Relaxed structures: Fm-3m Yb(100) on Pnma CoB(210)

2 cells of Yb(100) on 1 of CoB(210), with [011] along [001]; the film is strained by +5.0% and +2.6% in the plane and −7.6% along its normal. The learned potential PET-MAD placed the film on the substrate, for up to three pairs of terminations. DFT then relaxed up to 6 Å on each side of the interface, with the rest of the substrate held and the rest of the film rigid, and the same atoms of each slab alone.

The interface (24 B, 24 Co and 10 Yb atoms), relaxed in r2SCAN+rVV10:
58
Lattice="3.88 0 0 0 7.941 0 0 0 38.4" pbc="T T F"
B 1.413 2.435 7.448
B 0.525 6.405 7.45
Co 1.416 0.378 7.666
Co 0.523 4.349 7.665
B 2.442 3.846 7.928
B 3.377 7.818 7.928
Co 3.382 1.994 7.984
Co 2.438 5.965 7.983
B 0.469 0.764 9.34
B 1.47 4.734 9.338
Co 1.45 2.655 9.505
Co 0.49 6.626 9.505
Co 2.44 0.284 9.931
Co 3.38 4.254 9.931
B 3.393 2.159 10.031
B 2.426 6.129 10.03
B 0.481 3.077 11.296
B 1.459 7.047 11.296
Co 0.487 0.973 11.434
Co 1.454 4.943 11.433
Co 2.434 2.596 11.851
Co 3.386 6.566 11.851
B 2.427 0.478 12.008
B 3.393 4.449 12.008
B 1.453 1.429 13.24
B 0.487 5.4 13.24
Co 0.494 3.282 13.398
Co 1.446 7.252 13.398
Co 3.385 0.955 13.8
Co 2.434 4.926 13.8
B 2.428 2.811 13.963
B 3.392 6.782 13.963
B 1.448 3.757 15.197
B 0.491 7.728 15.196
Co 1.446 1.645 15.347
Co 0.493 5.615 15.347
Co 3.382 3.273 15.769
Co 2.438 7.243 15.769
B 3.407 1.169 15.919
B 2.412 5.139 15.918
B 0.487 2.109 17.214
B 1.452 6.08 17.214
Co 1.453 3.908 17.305
Co 0.486 7.879 17.305
Co 2.461 1.61 17.681
Co 3.358 5.581 17.681
B 3.367 3.483 17.918
B 2.453 7.453 17.918
Yb 0.686 1.298 19.672
Yb 1.252 5.269 19.672
Yb 2.901 3.245 22.116
Yb 2.915 7.216 22.117
Yb 0.968 1.258 24.4
Yb 0.968 5.229 24.4
Yb 2.907 3.239 27.106
Yb 2.907 7.21 27.106
Yb 0.972 1.25 29.8
Yb 0.972 5.22 29.8

The slab of Pnma CoB(210) alone (24 B and 24 Co atoms), relaxed in r2SCAN+rVV10:
48
Lattice="3.88 0 0 0 7.941 0 0 0 24" pbc="T T F"
B 1.413 2.435 6.824
B 0.525 6.405 6.826
Co 1.416 0.378 7.042
Co 0.523 4.349 7.041
B 2.442 3.846 7.304
B 3.377 7.818 7.304
Co 3.382 1.994 7.36
Co 2.438 5.965 7.359
B 0.469 0.764 8.716
B 1.47 4.734 8.714
Co 1.45 2.655 8.881
Co 0.49 6.626 8.881
Co 2.44 0.284 9.306
Co 3.38 4.254 9.306
B 3.393 2.159 9.407
B 2.426 6.129 9.406
B 0.481 3.077 10.672
B 1.459 7.047 10.672
Co 0.487 0.973 10.81
Co 1.454 4.943 10.809
Co 2.434 2.596 11.226
Co 3.386 6.566 11.226
B 2.427 0.478 11.384
B 3.393 4.449 11.384
B 1.453 1.429 12.616
B 0.487 5.4 12.616
Co 0.494 3.282 12.774
Co 1.446 7.252 12.774
Co 3.386 0.956 13.187
Co 2.433 4.926 13.187
B 2.42 2.811 13.329
B 3.4 6.782 13.329
B 1.442 3.752 14.586
B 0.498 7.722 14.586
Co 1.43 1.651 14.724
Co 0.51 5.622 14.724
Co 3.373 3.261 15.128
Co 2.447 7.231 15.128
B 3.398 1.177 15.293
B 2.421 5.148 15.293
B 0.503 2.084 16.679
Co 1.442 3.934 16.659
B 1.437 6.054 16.679
Co 0.498 7.904 16.659
Co 2.469 1.596 16.984
Co 3.351 5.566 16.984
B 3.359 3.494 17.161
B 2.461 7.465 17.161

The strained slab of Fm-3m Yb(100) alone (10 Yb atoms), relaxed in r2SCAN+rVV10:
10
Lattice="3.88 0 0 0 7.941 0 0 0 24" pbc="T T F"
Yb 0.948 1.432 7.373
Yb 0.948 5.403 7.373
Yb 2.888 3.418 9.706
Yb 2.888 7.388 9.706
Yb 0.948 1.432 12.012
Yb 0.948 5.403 12.012
Yb 2.887 3.413 14.718
Yb 2.887 7.384 14.718
Yb 0.952 1.424 17.412
Yb 0.952 5.394 17.412
